Relaxed point defects in Sn2WO5 (P21/c)

Each is one defect in a periodic cell, named by the atoms that it adds and removes. Nearby atoms may have rearranged, and its site needn't be the most stable one. Unless it was free, the lattice is the bulk crystal's, which may come from another functional.

One interstitial Se atom (O80SeSn32W16, charge -2), loosely relaxed in r2SCAN+rVV10:
129
Lattice="4.3439 0 -9.6803 0 13.6506 0 11.5424 0 9.6133" pbc="T T T"
Sn 4.503 2.089 -8.69
O 6.378 10.097 -7.569
Sn 6.48 12.222 -7.512
O 4.617 3.292 -6.939
Sn 4.725 5.543 -6.805
O 5.837 7.711 -6.729
O 8.256 12.094 -6.35
O 4.063 0.841 -6.147
W 5.994 9.253 -5.849
O 6.49 5.228 -5.671
O 4.206 9.878 -5.724
O 7.813 9.332 -5.377
Sn 8.4 2.007 -5.282
W 4.297 2.33 -5.282
O 6.228 11.283 -5.079
O 2.519 2.957 -5.034
O 6.154 2.433 -4.846
O 9.831 10.698 -4.699
Sn 3.986 11.764 -4.608
W 8.098 11.366 -4.491
O 4.528 4.341 -4.323
O 8.19 3.86 -4.119
O 5.782 8.509 -4.064
W 6.402 4.433 -3.9
Sn 2.339 4.779 -3.835
Sn 10.298 4.775 -3.811
O 8.365 12.888 -3.707
O 4.152 1.594 -3.465
O 6.59 5.943 -3.005
O 7.61 10.491 -2.851
Sn 4.034 8.438 -2.783
O 4.11 10.576 -2.85
Sn 7.445 8.198 -2.732
O 12.018 10.301 -2.719
Sn 12.263 8.187 -2.534
Sn 5.886 1.319 -2.263
O 6.121 3.457 -2.275
Sn 10.47 1.275 -1.972
Sn 2.608 1.425 -1.991
O 10.383 3.612 -2.006
O 2.522 3.662 -2.017
O 11.387 12.695 -1.925
O 4.031 13.03 -1.947
O 5.705 8.25 -1.469
O 14.094 8.34 -1.468
O 1.961 6.108 -1.219
O 9.779 6.055 -1.181
O 1.948 11.306 -1.107
W 3.729 11.474 -1.128
W 11.609 11.182 -1.004
Sn 7.742 11.478 -0.95
O 12.228 1.563 -0.785
O 4.363 1.749 -0.825
O 9.862 10.577 -0.809
O 3.68 9.468 -0.569
Sn 6.172 4.89 -0.525
O 5.557 10.939 -0.527
O 13.482 11.227 -0.547
W 10.011 4.545 -0.362
W 2.126 4.603 -0.358
Sn 14.129 4.834 -0.427
O 12.055 9.208 -0.289
O 0.355 3.97 -0.151
O 8.244 3.93 -0.135
O 7.488 9.605 -0.016
O 11.876 4.411 0.147
O 15.591 9.929 0.059
O 3.96 4.493 0.212
W 5.473 9.055 0.318
W 13.911 9.191 0.299
Sn 9.382 8.644 0.447
O 2.369 2.555 0.542
O 10.263 2.499 0.571
Sn 2.109 8.462 0.609
O 3.715 12.111 0.711
O 13.907 2.964 0.75
O 5.987 3.075 0.816
O 11.482 12.003 0.755
Sn 8.049 2.08 1.019
W 4.23 2.44 0.996
W 12.118 2.383 0.978
O 14.223 7.729 1.206
O 4.183 7.961 1.187
Se 6.894 7.153 1.256
O 1.964 5.429 1.425
O 9.886 5.257 1.492
O 4.453 0.901 1.827
Sn 13.311 12.282 1.845
O 12.287 0.877 1.875
Sn 5.491 12.278 1.922
O 5.559 10.04 1.99
O 13.413 10.085 1.971
O 9.71 10.059 2.142
Sn 9.929 12.181 2.211
Sn 11.699 5.444 2.56
Sn 3.781 5.507 2.608
O 3.899 3.308 2.684
O 11.861 3.308 2.681
O 8.266 3.188 2.832
Sn 8.386 5.462 3.031
O 9.555 7.597 3.023
O 11.743 12.114 3.325
O 7.639 0.76 3.648
Sn 5.684 8.782 3.732
Sn 13.631 8.897 3.707
W 9.589 9.152 3.866
O 10.243 5.154 4.122
O 7.776 9.665 4.095
O 11.448 9.347 4.229
Sn 12.019 1.962 4.394
W 7.903 2.254 4.484
O 6.153 2.94 4.698
O 9.793 11.186 4.657
O 13.436 10.773 4.9
O 9.753 2.355 5.012
W 11.671 11.38 5.141
Sn 7.552 11.573 5.244
O 8.203 4.299 5.458
O 9.508 8.41 5.649
O 11.815 3.712 5.717
W 10.057 4.398 5.872
O 11.866 12.899 5.965
O 7.713 1.495 6.302
O 10.294 5.892 6.779
Sn 11.305 8.229 6.795
O 11.292 10.471 6.812
Sn 9.484 1.36 7.471
O 9.696 3.476 7.58
Sn 11.328 11.745 8.564

One interstitial Se atom (O80SeSn32W16), loosely relaxed in r2SCAN+rVV10:
129
Lattice="4.3439 0 -9.6803 0 13.6506 0 11.5424 0 9.6133" pbc="T T T"
Sn 4.371 2.338 -8.514
O 6.318 10.215 -7.528
Sn 6.527 12.384 -7.377
O 4.491 3.43 -6.776
Sn 4.625 5.639 -6.73
O 5.882 7.756 -6.74
O 8.388 12.138 -6.269
O 3.95 0.936 -6.125
W 6.079 9.268 -5.847
O 6.393 5.295 -5.559
O 4.294 9.835 -5.611
O 7.933 9.356 -5.447
Sn 8.226 2.029 -5.246
W 4.149 2.365 -5.154
O 2.372 2.973 -4.938
O 6.344 11.258 -4.944
O 6.008 2.5 -4.69
O 9.969 10.685 -4.685
W 8.214 11.383 -4.491
Sn 4.049 11.668 -4.442
O 4.392 4.397 -4.199
O 5.96 8.471 -4.07
O 8.026 3.864 -4.016
W 6.259 4.49 -3.805
Sn 2.159 4.824 -3.802
Sn 10.127 4.78 -3.832
O 8.45 12.86 -3.607
O 4.025 1.539 -3.409
O 6.488 5.975 -2.88
Sn 7.729 8.203 -2.895
O 12.162 10.305 -2.764
O 7.855 10.422 -2.822
Sn 12.299 8.16 -2.727
O 4.182 10.395 -2.698
Sn 4.39 8.256 -2.634
Sn 5.731 1.405 -2.161
O 5.939 3.531 -2.118
O 10.265 3.545 -2.072
Sn 10.378 1.316 -1.968
Sn 2.355 1.38 -2.025
O 2.289 3.698 -1.994
O 3.555 12.817 -1.872
O 11.714 12.755 -1.934
O 14.062 8.27 -1.56
O 6.157 8.423 -1.469
O 9.677 5.981 -1.258
O 1.798 6.162 -1.164
W 11.883 11.231 -1.067
Sn 7.96 11.653 -1.093
W 3.846 11.315 -0.998
O 12.203 1.603 -0.857
O 4.107 1.663 -0.793
O 2.082 10.606 -0.829
O 10.097 10.701 -0.841
O 13.748 11.037 -0.662
O 5.706 11.25 -0.597
Sn 13.956 4.839 -0.538
W 9.902 4.483 -0.414
Sn 6.097 4.824 -0.394
W 1.985 4.641 -0.347
O 8.146 3.827 -0.185
O 12.077 9.178 -0.221
O 4.157 9.292 -0.159
O 0.188 4.056 -0.104
O 15.723 9.557 0.029
Se 0.031 13.596 -0.027
O 11.752 4.361 0.094
O 7.762 9.831 0.115
O 3.825 4.47 0.172
Sn 9.805 8.827 0.327
W 13.911 8.991 0.283
W 6.008 9.17 0.345
O 10.198 2.405 0.527
Sn 1.962 8.797 0.479
O 2.173 2.589 0.584
O 11.822 11.978 0.728
O 5.816 2.957 0.777
O 13.819 3.031 0.753
O 3.697 12.045 0.785
W 12.06 2.33 0.927
Sn 7.95 2.002 1.016
W 4.031 2.412 1.001
O 14.084 7.47 1.101
O 6.237 7.672 1.187
O 9.753 5.232 1.399
O 1.832 5.366 1.494
O 12.353 0.825 1.797
O 4.207 0.889 1.87
O 13.641 9.95 1.927
Sn 5.527 12.34 1.893
O 5.646 10.107 2.002
O 9.974 10.122 2.049
Sn 13.571 12.272 1.962
Sn 10.188 12.247 2.088
O 11.726 3.248 2.63
Sn 11.525 5.387 2.557
Sn 3.608 5.48 2.64
O 3.744 3.336 2.7
O 8.058 3.229 2.75
Sn 8.182 5.449 2.827
O 9.423 7.683 2.807
O 11.89 12.115 3.346
O 7.458 0.791 3.535
Sn 13.755 8.828 3.739
W 9.652 9.166 3.736
Sn 5.78 8.873 3.763
O 9.955 5.18 3.999
O 7.884 9.787 3.952
O 11.516 9.26 4.142
Sn 11.864 1.982 4.378
W 7.694 2.27 4.417
O 5.94 2.967 4.615
O 9.902 11.156 4.619
O 9.563 2.392 4.878
O 13.535 10.675 4.882
W 11.762 11.29 5.085
Sn 7.681 11.621 5.184
O 7.976 4.301 5.368
O 9.517 8.354 5.489
O 11.612 3.809 5.55
W 9.829 4.385 5.774
O 11.963 12.712 6.065
O 7.52 1.513 6.197
O 10.033 5.897 6.667
Sn 11.279 8.003 6.669
O 11.404 10.223 6.716
Sn 9.375 1.279 7.301
O 9.575 3.442 7.457
Sn 11.539 11.262 8.461

One interstitial Se atom (O80SeSn32W16, charge +2), loosely relaxed in r2SCAN+rVV10:
129
Lattice="4.3439 0 -9.6803 0 13.6506 0 11.5424 0 9.6133" pbc="T T T"
Sn 4.269 1.982 -8.571
O 6.389 10.132 -7.655
Sn 6.46 12.256 -7.462
O 4.388 3.244 -6.854
O 5.913 7.679 -6.85
Sn 4.532 5.465 -6.803
O 3.794 0.814 -6.066
W 6.143 9.181 -5.96
O 4.376 9.795 -5.708
O 6.298 5.205 -5.613
O 8.001 9.316 -5.59
Sn 8.134 1.993 -5.205
W 4.007 2.302 -5.195
O 6.418 11.252 -5.179
O 2.246 2.95 -4.979
O 10.042 10.775 -4.861
O 5.871 2.437 -4.692
O 2.113 10.64 -4.621
W 8.267 11.314 -4.63
Sn 4.13 11.642 -4.535
O 4.284 4.359 -4.271
O 6.031 8.417 -4.173
O 7.902 3.836 -4.027
W 6.13 4.456 -3.834
Sn 9.988 4.81 -3.751
Sn 2.073 4.771 -3.749
O 8.451 12.777 -3.702
O 3.871 1.545 -3.398
O 11.774 1.551 -3.334
O 6.342 5.977 -2.951
Sn 7.779 8.071 -2.993
O 7.923 10.294 -3.032
O 4.363 10.35 -2.773
Sn 4.471 8.174 -2.739
Sn 12.346 8.262 -2.7
O 12.205 10.408 -2.747
Sn 5.702 1.37 -2.316
O 5.831 3.526 -2.139
O 2.238 3.528 -1.996
O 10.09 3.589 -1.973
O 3.605 12.757 -2.04
Sn 2.357 1.278 -1.927
Sn 10.187 1.349 -1.906
O 11.641 12.845 -1.898
O 6.21 8.402 -1.527
O 14.102 8.383 -1.514
Sn 8.116 11.529 -1.326
O 1.664 5.958 -1.179
O 9.668 6.074 -1.179
W 3.869 11.253 -1.163
O 2.147 10.603 -0.961
W 11.898 11.33 -1.038
O 10.118 10.696 -0.882
O 4.178 1.565 -0.779
O 11.937 1.641 -0.731
O 13.753 11.206 -0.636
O 5.726 11.303 -0.553
Sn 5.901 4.848 -0.435
Sn 13.944 4.785 -0.374
W 1.878 4.456 -0.345
W 9.829 4.575 -0.332
O 4.207 9.315 -0.2
O 12.132 9.298 -0.189
O 0.119 3.818 -0.101
O 8.012 3.957 -0.128
O 7.833 9.821 -0.036
O 15.758 9.737 0.056
O 3.751 4.286 0.154
O 11.634 4.357 0.17
W 6.059 9.243 0.225
Sn 1.913 8.791 0.333
W 13.987 9.116 0.3
Sn 9.925 8.87 0.369
O 2.179 2.364 0.619
O 3.62 12.085 0.635
Se 7.37 13.596 0.639
O 9.925 2.447 0.666
O 13.65 2.921 0.846
O 5.829 2.99 0.826
O 11.774 12.038 0.751
W 4.028 2.307 0.989
W 11.887 2.356 1.062
O 14.177 7.618 1.148
Sn 7.857 2.406 1.213
O 6.248 7.839 1.241
O 1.775 5.202 1.466
O 9.645 5.286 1.497
Sn 5.329 12.357 1.661
O 4.394 0.783 1.839
O 12.119 0.848 1.923
O 5.832 10.337 1.909
Sn 13.59 12.274 1.879
O 13.675 10.067 1.966
O 10.045 10.164 2.102
Sn 10.281 12.322 2.306
Sn 3.534 5.372 2.632
O 3.717 3.211 2.692
O 11.538 3.288 2.726
Sn 11.425 5.447 2.673
O 7.961 3.396 2.936
O 9.519 7.708 2.898
Sn 8.133 5.662 2.984
O 4.054 12.167 3.232
O 12.102 12.08 3.384
O 7.384 0.898 3.644
Sn 5.941 8.952 3.621
Sn 13.81 8.834 3.726
W 9.766 9.222 3.78
O 7.997 9.86 3.99
O 9.881 5.257 4.142
O 11.61 9.29 4.212
Sn 11.722 1.993 4.475
W 7.605 2.335 4.596
O 10.047 11.24 4.646
O 5.843 2.977 4.764
O 9.46 2.431 5.048
W 11.9 11.331 5.18
Sn 7.785 11.681 5.194
O 7.884 4.368 5.489
O 9.591 8.442 5.556
O 11.51 3.824 5.679
W 9.747 4.45 5.909
O 12.128 12.815 6.052
O 9.998 5.933 6.825
Sn 11.34 8.15 6.754
O 11.468 10.381 6.811
Sn 9.199 1.357 7.533
O 9.42 3.494 7.587
Sn 11.589 11.607 8.557

One interstitial Se atom (O80SeSn32W16, charge +4), loosely relaxed in r2SCAN+rVV10:
129
Lattice="4.3439 0 -9.6803 0 13.6506 0 11.5424 0 9.6133" pbc="T T T"
Sn 4.293 1.927 -8.595
O 6.436 10.113 -7.576
Sn 6.492 12.237 -7.41
O 4.435 3.175 -6.865
Sn 4.595 5.391 -6.835
O 5.908 7.688 -6.804
O 3.836 0.747 -6.072
W 6.075 9.178 -5.89
O 4.343 9.784 -5.705
O 6.346 5.149 -5.616
O 7.969 9.385 -5.37
Sn 8.184 1.954 -5.166
W 4.056 2.236 -5.206
O 6.383 11.283 -5.146
O 2.297 2.885 -4.983
O 9.991 10.801 -4.754
O 5.925 2.376 -4.689
O 2.091 10.602 -4.595
W 8.209 11.233 -4.559
Sn 4.033 11.637 -4.479
O 4.321 4.293 -4.302
O 5.973 8.373 -4.134
O 7.946 3.813 -4.02
W 6.154 4.403 -3.838
Sn 2.15 4.726 -3.75
Sn 9.987 4.81 -3.756
O 3.921 1.477 -3.403
O 8.236 12.487 -3.214
Sn 7.761 7.973 -2.982
O 6.298 5.92 -2.937
O 7.815 10.146 -2.914
Sn 12.264 8.32 -2.781
O 4.276 10.272 -2.753
O 12.118 10.462 -2.765
Sn 4.435 8.088 -2.696
Sn 5.741 1.315 -2.315
O 5.861 3.454 -2.15
Sn 2.375 1.225 -1.956
Sn 10.215 1.367 -2.01
O 2.319 3.477 -1.992
O 10.137 3.56 -2.014
O 3.547 12.692 -2.044
O 11.707 12.919 -1.951
O 13.99 8.409 -1.554
O 6.195 8.316 -1.456
Sn 7.907 11.432 -1.343
O 1.779 5.906 -1.15
O 9.616 6.019 -1.228
W 3.825 11.201 -1.154
W 11.825 11.412 -1.054
O 2.114 10.577 -0.906
O 9.94 10.95 -0.933
O 4.206 1.449 -0.77
O 11.95 1.663 -0.827
O 5.792 11.238 -0.732
O 13.683 11.224 -0.669
W 9.82 4.54 -0.354
Sn 5.978 4.728 -0.416
Sn 13.968 4.739 -0.443
W 1.954 4.39 -0.341
O 8.059 3.83 -0.157
O 12.004 9.39 -0.233
O 0.193 3.777 -0.117
O 4.197 9.324 -0.121
O 7.793 9.885 0.025
O 11.636 4.304 0.133
O 15.672 9.696 0.063
O 3.845 4.135 0.178
W 6.03 9.194 0.239
W 13.868 9.125 0.262
Sn 1.836 8.77 0.401
Sn 9.869 8.96 0.379
O 2.238 2.246 0.65
O 9.929 2.34 0.68
O 3.705 12.023 0.655
O 11.734 12.085 0.732
Se 7.597 13.253 0.652
O 5.939 2.806 0.805
O 13.689 2.88 0.771
W 4.076 2.194 0.979
W 11.925 2.325 0.993
O 13.985 7.609 1.087
Sn 7.918 2.316 1.289
O 6.259 7.841 1.311
O 9.677 5.306 1.436
O 1.876 5.124 1.472
Sn 5.358 12.357 1.724
O 4.537 0.679 1.852
O 12.192 0.821 1.855
O 13.602 10.062 1.941
O 5.821 10.36 1.921
Sn 13.59 12.27 1.855
O 9.997 10.276 2.101
Sn 10.312 12.43 2.363
Sn 11.484 5.419 2.589
O 3.783 3.09 2.699
O 11.594 3.255 2.662
Sn 3.622 5.251 2.657
O 7.996 3.591 2.843
O 9.583 7.794 2.801
Sn 8.175 5.738 2.946
O 7.554 1.22 3.171
O 12.137 12.084 3.4
O 4.091 12.189 3.373
Sn 5.97 8.983 3.632
Sn 13.732 8.815 3.694
W 9.763 9.274 3.749
O 7.962 9.883 3.985
O 9.952 5.292 4.097
O 11.593 9.323 4.189
Sn 11.783 1.957 4.405
W 7.669 2.465 4.506
O 5.886 2.997 4.702
O 10.035 11.279 4.654
O 9.519 2.457 4.953
W 11.895 11.342 5.198
Sn 7.792 11.714 5.174
O 7.93 4.323 5.351
O 9.554 8.463 5.51
O 11.572 3.811 5.636
W 9.837 4.451 5.828
O 7.461 1.495 6.147
O 12.163 12.82 6.063
O 10.048 5.922 6.775
Sn 11.269 8.144 6.763
O 11.432 10.391 6.813
Sn 9.217 1.34 7.432
O 9.432 3.484 7.488
Sn 11.521 11.587 8.581

One interstitial Se atom (O80SeSn32W16, charge +6), loosely relaxed in r2SCAN+rVV10:
129
Lattice="4.3439 0 -9.6803 0 13.6506 0 11.5424 0 9.6133" pbc="T T T"
Se 4.711 13.228 -9.014
Sn 4.547 2.299 -8.301
O 6.179 10.15 -7.679
Sn 6.551 12.101 -7.52
O 4.56 3.595 -6.781
O 5.887 7.773 -6.82
Sn 4.61 5.733 -6.727
O 4.321 1.212 -6.434
O 8.225 12.332 -6.419
W 5.959 9.253 -5.873
O 4.174 9.811 -5.684
O 6.433 5.361 -5.563
O 7.785 9.515 -5.519
O 6.172 11.456 -5.359
Sn 8.316 2.027 -5.333
W 4.301 2.464 -5.096
O 2.503 2.943 -4.923
O 9.792 10.883 -4.794
O 6.148 2.53 -4.628
W 8.063 11.509 -4.572
Sn 3.873 11.688 -4.551
O 4.497 4.321 -4.258
O 5.866 8.497 -4.133
O 8.162 3.932 -4.049
W 6.429 4.544 -3.839
Sn 2.227 4.821 -3.768
Sn 10.282 4.801 -3.79
O 8.285 13.018 -3.751
O 4.095 1.462 -3.499
O 7.569 10.598 -2.983
O 6.631 6.03 -2.895
Sn 7.628 8.271 -2.898
O 4.037 10.423 -2.781
Sn 12.088 8.21 -2.668
Sn 4.264 8.276 -2.652
O 12.011 10.361 -2.724
Sn 5.809 1.478 -2.151
Sn 2.38 1.362 -2.052
O 6.035 3.608 -2.143
Sn 10.441 1.368 -2.025
O 10.493 3.621 -1.969
O 2.219 3.651 -1.977
O 3.5 12.865 -1.962
O 11.668 12.819 -1.842
O 13.914 8.209 -1.553
O 6.041 8.47 -1.521
O 1.811 6.137 -1.233
O 10.004 6.08 -1.106
W 3.755 11.349 -1.113
Sn 7.812 11.738 -1.139
W 11.806 11.263 -1.011
O 1.917 10.729 -0.87
O 12.236 1.529 -0.797
O 4.093 1.761 -0.85
Sn 14.051 4.08 -0.753
O 10.013 10.818 -0.791
O 13.78 11.14 -0.741
O 5.588 11.317 -0.699
W 1.97 4.659 -0.355
Sn 6.177 4.918 -0.444
W 10.147 4.556 -0.323
O 4.027 9.354 -0.254
O 12.018 9.269 -0.227
O 8.373 4.044 -0.112
O 0.088 4.039 -0.04
O 15.625 9.565 0.046
O 12.226 4.295 0.093
O 3.792 4.467 0.085
O 7.636 9.907 0.05
W 13.841 8.931 0.256
W 5.889 9.235 0.298
Sn 1.873 8.754 0.351
Sn 9.69 8.923 0.39
O 10.354 2.51 0.637
O 2.086 2.558 0.616
O 14.098 2.53 0.737
O 5.873 3.012 0.733
O 3.634 12.104 0.702
O 11.8 11.893 0.833
W 4.103 2.478 0.947
Sn 8.034 2.101 1.016
W 12.125 2.168 1.018
O 13.995 7.406 1.056
O 6.13 7.747 1.15
O 1.803 5.402 1.442
O 10.179 5.192 1.527
O 4.302 0.956 1.788
Sn 5.474 12.449 1.805
O 12.163 0.668 1.901
O 13.522 9.877 1.934
O 5.503 10.19 1.923
Sn 10.097 12.257 2.1
O 9.864 10.146 2.175
Sn 13.444 12.088 2.177
O 3.768 3.384 2.623
Sn 3.604 5.541 2.59
O 12.048 3.186 2.666
O 8.207 3.216 2.803
Sn 11.858 5.339 2.8
Sn 8.436 5.498 2.822
O 9.335 7.688 2.803
O 7.481 0.781 3.495
O 11.705 12.109 3.573
Sn 13.674 8.742 3.729
Sn 5.613 8.953 3.679
W 9.458 9.136 3.819
O 7.718 9.784 3.986
O 10.114 5.27 4.238
O 11.366 9.247 4.298
Sn 12.056 1.912 4.443
W 7.754 2.228 4.41
O 6.04 2.919 4.667
O 9.744 11.032 4.828
O 9.696 2.391 4.869
O 13.399 10.62 4.856
W 11.605 11.08 5.178
Sn 7.573 11.666 5.222
O 8.077 4.199 5.42
O 9.302 8.207 5.49
O 11.74 3.761 5.556
W 9.919 4.154 5.768
O 7.665 1.396 6.183
Sn 11.096 7.798 6.649
O 11.728 12.276 6.574
O 11.386 9.891 6.814
O 9.901 5.309 7.261
Sn 9.309 0.789 7.409
O 9.811 2.851 7.376
Sn 11.447 11.179 8.388

One interstitial Se atom (O80SeSn32W16, charge -1, atomic moments summing to 0.8 μB), loosely relaxed in r2SCAN+rVV10:
129
Lattice="4.3439 0 -9.6803 0 13.6506 0 11.5424 0 9.6133" pbc="T T T"
Sn 4.507 2.111 -8.663
O 6.381 10.092 -7.576
Sn 6.489 12.218 -7.518
O 4.659 3.303 -6.904
Sn 4.765 5.552 -6.803
O 5.84 7.708 -6.762
O 8.264 12.055 -6.355
O 4.085 0.858 -6.124
W 5.988 9.242 -5.863
O 4.204 9.861 -5.731
O 6.521 5.297 -5.599
O 7.817 9.307 -5.386
Sn 8.415 2.025 -5.251
W 4.299 2.345 -5.253
O 6.227 11.263 -5.079
O 2.528 2.97 -5.026
O 6.159 2.468 -4.774
O 9.824 10.671 -4.697
Sn 3.966 11.753 -4.624
W 8.082 11.347 -4.486
O 4.534 4.36 -4.292
O 8.186 3.869 -4.071
O 5.774 8.468 -4.093
W 6.399 4.445 -3.874
Sn 2.325 4.789 -3.825
Sn 10.308 4.795 -3.798
O 8.356 12.869 -3.711
O 4.15 1.603 -3.442
O 6.566 5.896 -2.855
O 7.604 10.464 -2.852
O 4.113 10.577 -2.856
Sn 4.006 8.443 -2.838
Sn 7.428 8.164 -2.736
O 12.019 10.322 -2.725
Sn 12.25 8.203 -2.56
Sn 5.888 1.301 -2.245
O 6.105 3.454 -2.199
Sn 10.467 1.3 -1.976
Sn 2.611 1.421 -1.976
O 10.388 3.629 -1.998
O 2.513 3.666 -2.002
O 11.361 12.705 -1.918
O 4.063 13.03 -1.941
O 5.663 8.257 -1.514
O 14.076 8.351 -1.488
O 1.983 6.125 -1.19
O 9.816 6.078 -1.175
O 1.952 11.324 -1.126
W 3.731 11.475 -1.135
W 11.614 11.194 -1.008
Sn 7.736 11.425 -0.936
O 12.227 1.584 -0.787
O 4.364 1.733 -0.795
O 9.862 10.546 -0.816
O 3.663 9.467 -0.568
O 13.475 11.227 -0.564
Sn 6.185 4.745 -0.51
O 5.552 10.898 -0.518
W 10.017 4.565 -0.357
Sn 14.135 4.847 -0.428
W 2.156 4.614 -0.347
O 12.041 9.207 -0.285
O 8.229 3.938 -0.161
O 0.384 4.002 -0.114
O 7.482 9.52 -0.026
O 15.589 9.921 0.044
O 11.877 4.427 0.151
O 4.026 4.494 0.164
W 5.444 9.017 0.276
W 13.908 9.183 0.288
Sn 9.472 8.691 0.42
O 10.261 2.52 0.575
O 2.393 2.576 0.58
Sn 2.084 8.462 0.598
O 11.478 12.008 0.748
O 3.727 12.098 0.708
O 13.914 2.975 0.76
O 6.008 3.066 0.825
Se 6.886 6.888 0.922
Sn 8.09 2.071 1.04
W 4.234 2.426 1.021
W 12.123 2.394 0.977
O 14.221 7.719 1.186
O 4.191 7.932 1.159
O 9.867 5.262 1.497
O 2.038 5.409 1.458
Sn 13.31 12.283 1.842
O 4.467 0.894 1.854
O 12.284 0.886 1.87
Sn 5.502 12.237 1.925
O 5.617 9.956 1.969
O 13.412 10.082 1.956
O 9.701 10.1 2.127
Sn 9.933 12.221 2.214
Sn 11.684 5.445 2.563
Sn 3.831 5.526 2.648
O 3.931 3.328 2.698
O 11.856 3.316 2.682
O 8.264 3.21 2.839
Sn 8.352 5.485 3.037
O 9.403 7.645 2.975
O 11.747 12.123 3.32
O 7.638 0.779 3.642
Sn 13.597 8.89 3.693
Sn 5.661 8.814 3.782
W 9.551 9.182 3.846
O 10.222 5.191 4.125
O 7.757 9.725 4.096
O 11.416 9.347 4.192
Sn 12.006 1.97 4.394
W 7.902 2.268 4.488
O 6.15 2.952 4.71
O 9.783 11.212 4.651
O 13.425 10.758 4.89
O 9.756 2.369 5.01
W 11.662 11.383 5.134
Sn 7.546 11.611 5.248
O 8.199 4.303 5.469
O 9.491 8.413 5.62
O 11.815 3.735 5.703
W 10.053 4.415 5.869
O 11.867 12.896 5.962
O 7.717 1.502 6.301
O 10.285 5.905 6.784
Sn 11.287 8.228 6.773
O 11.284 10.468 6.798
Sn 9.49 1.373 7.472
O 9.714 3.486 7.581
Sn 11.321 11.743 8.55

One interstitial Se atom (O80SeSn32W16, charge +1, atomic moments summing to 0.8 μB), loosely relaxed in r2SCAN+rVV10:
129
Lattice="4.3439 0 -9.6803 0 13.6506 0 11.5424 0 9.6133" pbc="T T T"
Sn 4.377 2.365 -8.555
O 6.318 10.233 -7.54
Sn 6.587 12.36 -7.347
O 4.498 3.426 -6.824
O 5.874 7.77 -6.773
Sn 4.63 5.646 -6.744
O 8.421 12.126 -6.272
O 3.945 0.962 -6.19
W 6.072 9.269 -5.857
O 6.403 5.291 -5.582
O 4.286 9.848 -5.624
O 7.922 9.349 -5.456
Sn 8.23 2.009 -5.264
W 4.148 2.367 -5.176
O 2.378 2.985 -4.961
O 6.349 11.274 -4.982
O 6.004 2.486 -4.709
O 9.96 10.659 -4.675
W 8.218 11.371 -4.481
Sn 4.048 11.682 -4.462
O 4.403 4.384 -4.248
O 5.939 8.467 -4.09
O 8.032 3.847 -4.039
W 6.271 4.482 -3.83
Sn 2.167 4.831 -3.81
Sn 10.138 4.759 -3.825
O 8.469 12.854 -3.613
O 4.01 1.526 -3.445
O 6.503 5.965 -2.903
Sn 7.701 8.181 -2.901
O 7.82 10.422 -2.833
Sn 12.298 8.174 -2.69
Sn 4.355 8.281 -2.655
O 12.16 10.322 -2.749
O 4.172 10.421 -2.713
Sn 5.724 1.401 -2.186
O 5.937 3.526 -2.144
O 10.282 3.541 -2.057
Sn 10.384 1.298 -1.988
Sn 2.355 1.388 -2.044
O 2.3 3.69 -2.01
O 3.558 12.843 -1.879
O 11.656 12.764 -1.925
O 14.076 8.291 -1.535
O 6.121 8.413 -1.489
O 9.694 5.981 -1.244
O 1.802 6.154 -1.189
W 11.862 11.247 -1.059
Sn 7.938 11.639 -1.088
W 3.838 11.337 -1.01
O 2.051 10.665 -0.855
O 12.184 1.588 -0.834
O 4.096 1.676 -0.816
O 10.084 10.694 -0.835
O 13.756 11.11 -0.676
O 5.699 11.247 -0.612
Sn 13.953 4.834 -0.532
W 9.917 4.481 -0.406
W 1.996 4.64 -0.365
Sn 6.108 4.815 -0.417
O 8.159 3.829 -0.179
O 12.092 9.213 -0.215
O 4.124 9.31 -0.181
O 0.19 4.026 -0.146
O 15.716 9.654 0.046
O 11.775 4.343 0.108
O 3.826 4.456 0.147
O 7.743 9.801 0.098
Se 0.348 13.459 0.196
Sn 9.799 8.83 0.342
W 13.925 9.035 0.29
W 5.978 9.159 0.325
Sn 1.933 8.832 0.454
O 10.198 2.405 0.559
O 2.157 2.579 0.589
O 13.855 2.965 0.736
O 11.799 11.976 0.744
O 5.818 2.946 0.761
O 3.708 12.047 0.782
W 12.049 2.321 0.946
Sn 7.958 1.997 1.012
W 4.037 2.402 0.987
O 14.133 7.53 1.125
O 6.187 7.657 1.163
O 9.773 5.227 1.409
O 1.831 5.362 1.468
O 12.316 0.821 1.827
O 4.212 0.877 1.848
O 13.615 9.988 1.939
Sn 5.55 12.321 1.885
O 5.638 10.096 1.986
Sn 13.533 12.271 1.992
O 9.964 10.119 2.072
Sn 10.156 12.245 2.096
O 11.76 3.261 2.642
Sn 11.542 5.4 2.566
Sn 3.614 5.473 2.62
O 3.757 3.325 2.682
O 8.077 3.209 2.766
Sn 8.195 5.448 2.828
O 9.418 7.675 2.831
O 11.858 12.152 3.385
O 7.489 0.77 3.559
Sn 13.75 8.841 3.736
Sn 5.764 8.857 3.746
W 9.63 9.16 3.76
O 9.966 5.184 4.009
O 7.868 9.775 3.962
O 11.505 9.288 4.182
Sn 11.871 1.992 4.392
W 7.718 2.259 4.422
O 9.876 11.151 4.64
O 5.959 2.917 4.651
O 9.586 2.389 4.913
O 13.519 10.7 4.879
W 11.735 11.28 5.088
Sn 7.657 11.62 5.192
O 7.982 4.295 5.357
O 9.508 8.353 5.509
O 11.619 3.825 5.571
W 9.832 4.395 5.777
O 7.572 1.498 6.225
O 11.898 12.65 6.171
O 10.013 5.9 6.689
Sn 11.279 7.994 6.681
O 11.392 10.199 6.743
Sn 9.369 1.316 7.352
O 9.553 3.454 7.469
Sn 11.511 11.305 8.418
